Relaxed surfaces of Ca2NaZn4N4F (P21/m)

Miller indices refer to the conventional cell with roughly a = 6.0 Å, b = 3.4 Å, c = 14.9 Å, beta = 97.7°. A slab's termination, or an adsorbate's site, needn't be the most stable one. Unless it was free, the lattice is the bulk crystal's, which may come from another functional.

A (001) slab (4 Ca, 2 F, 8 N, 2 Na and 8 Zn atoms), relaxed in r2SCAN:
24
Lattice="3.4347 0 0 0 5.947 0 0 0 29.634" pbc="T T F"
F 0.859 5.449 7.76
Ca 2.576 4.626 8.95
Na 0.859 1.38 8.954
N 0.859 3.488 10.322
N 2.576 0.471 10.461
Zn 2.576 2.458 10.884
Zn 0.859 5.478 11.071
Zn 0.859 3.434 12.627
Zn 2.576 0.532 12.674
N 2.576 2.489 13.253
N 0.859 5.441 13.257
Ca 0.859 1.492 14.842
Ca 2.576 4.455 14.792
N 2.576 0.506 16.377
N 0.859 3.458 16.381
Zn 2.576 2.513 17.007
Zn 0.859 5.415 16.96
Zn 2.576 0.469 18.563
Zn 0.859 3.489 18.75
N 0.859 5.476 19.173
N 2.576 2.459 19.312
Ca 0.859 1.321 20.684
Na 2.576 4.567 20.68
F 2.576 0.498 21.874

A (101) slab (8 Ca, 4 F, 16 N, 4 Na and 16 Zn atoms), relaxed in r2SCAN:
48
Lattice="3.4347 0 0 0 16.749 0 0 0 24.9348" pbc="T T F"
Zn 2.576 1.677 7.874
Zn 0.859 11.86 8.081
N 0.859 2.741 8.165
Na 2.576 8.34 8.263
Ca 2.576 4.466 8.378
F 0.859 6.108 8.442
N 2.576 12.878 8.366
Ca 0.859 14.71 8.424
N 2.576 16.541 8.69
N 0.859 9.949 8.902
Zn 0.859 0.668 9.376
Zn 2.576 10.783 9.515
Zn 0.859 3.133 10.274
Zn 2.576 13.204 10.451
N 2.576 4.093 10.743
Na 0.859 6.001 10.853
N 0.859 14.21 10.982
Ca 2.576 16.017 11.171
N 0.859 1.154 11.343
F 2.576 7.804 11.31
Ca 0.859 9.471 11.279
N 2.576 11.192 11.558
Zn 2.576 2.147 11.922
Zn 0.859 12.14 12.229
Zn 2.576 4.609 12.706
Zn 0.859 14.602 13.013
N 0.859 5.557 13.377
F 0.859 8.945 13.625
N 2.576 15.595 13.592
Ca 2.576 7.278 13.656
Ca 0.859 0.732 13.763
N 2.576 2.539 13.953
Na 2.576 10.748 14.082
N 0.859 12.656 14.191
Zn 0.859 3.545 14.484
Zn 2.576 13.616 14.661
Zn 0.859 5.966 15.42
Zn 2.576 16.081 15.558
N 2.576 6.8 16.033
N 0.859 0.208 16.245
Ca 2.576 2.039 16.511
F 2.576 10.641 16.493
N 0.859 3.871 16.569
Ca 0.859 12.283 16.557
Na 0.859 8.409 16.671
N 2.576 14.008 16.77
Zn 2.576 4.889 16.853
Zn 0.859 15.072 17.061

A (102) slab (12 Ca, 6 F, 24 N, 6 Na and 24 Zn atoms), relaxed in r2SCAN:
72
Lattice="3.4347 0 0 0 20.2631 0 0 0 29.6786" pbc="T T F"
Na 0.859 0.639 7.335
Zn 0.859 18.316 7.852
N 2.576 19.342 7.869
N 0.859 16.812 9.248
F 0.859 4.622 9.407
Ca 2.576 15.095 9.38
Zn 2.576 0.297 9.549
Zn 2.576 17.932 9.613
Ca 2.576 3.202 9.702
N 0.859 1.407 9.878
Zn 2.576 12.246 9.892
N 0.859 13.278 9.883
N 2.576 10.609 11.129
Ca 0.859 9.011 11.155
N 2.576 18.947 11.346
F 2.576 7.405 11.54
Zn 0.859 20.065 11.524
Na 0.859 5.318 11.564
Zn 0.859 11.7 11.683
Zn 0.859 14.273 11.694
Ca 0.859 17.115 11.748
Zn 0.859 2.366 11.83
N 2.576 3.424 12.037
N 2.576 15.314 12.067
N 0.859 0.76 13.377
N 0.859 12.631 13.42
F 0.859 8.984 13.565
Zn 2.576 13.727 13.575
Zn 2.576 1.88 13.676
Zn 2.576 4.474 13.745
Na 2.576 10.824 13.664
Ca 2.576 19.222 13.783
Ca 2.576 7.284 13.934
Zn 2.576 16.268 13.995
N 0.859 5.611 14.157
N 0.859 17.388 14.21
N 2.576 2.875 15.469
N 2.576 14.652 15.521
Zn 0.859 3.995 15.684
Ca 0.859 12.979 15.745
Ca 0.859 1.042 15.896
Zn 0.859 15.789 15.933
Na 0.859 9.439 16.015
Zn 0.859 18.383 16.003
Zn 0.859 6.536 16.103
F 2.576 11.279 16.114
N 2.576 7.633 16.258
N 2.576 19.503 16.302
N 0.859 4.949 17.611
N 0.859 16.839 17.641
Zn 2.576 17.897 17.849
Ca 2.576 3.148 17.931
Zn 2.576 5.99 17.984
Zn 2.576 8.563 17.996
F 0.859 12.858 18.139
Na 2.576 14.945 18.114
Zn 2.576 0.198 18.155
N 0.859 1.316 18.333
N 0.859 9.654 18.549
Ca 2.576 11.252 18.524
N 2.576 6.986 19.796
Zn 0.859 8.017 19.786
N 2.576 18.857 19.801
Ca 0.859 17.061 19.977
Zn 0.859 2.331 20.065
Zn 0.859 19.966 20.129
Ca 0.859 5.169 20.298
F 2.576 15.641 20.272
N 2.576 3.451 20.431
N 0.859 0.921 21.809
Zn 2.576 1.947 21.826
Na 2.576 19.624 22.344
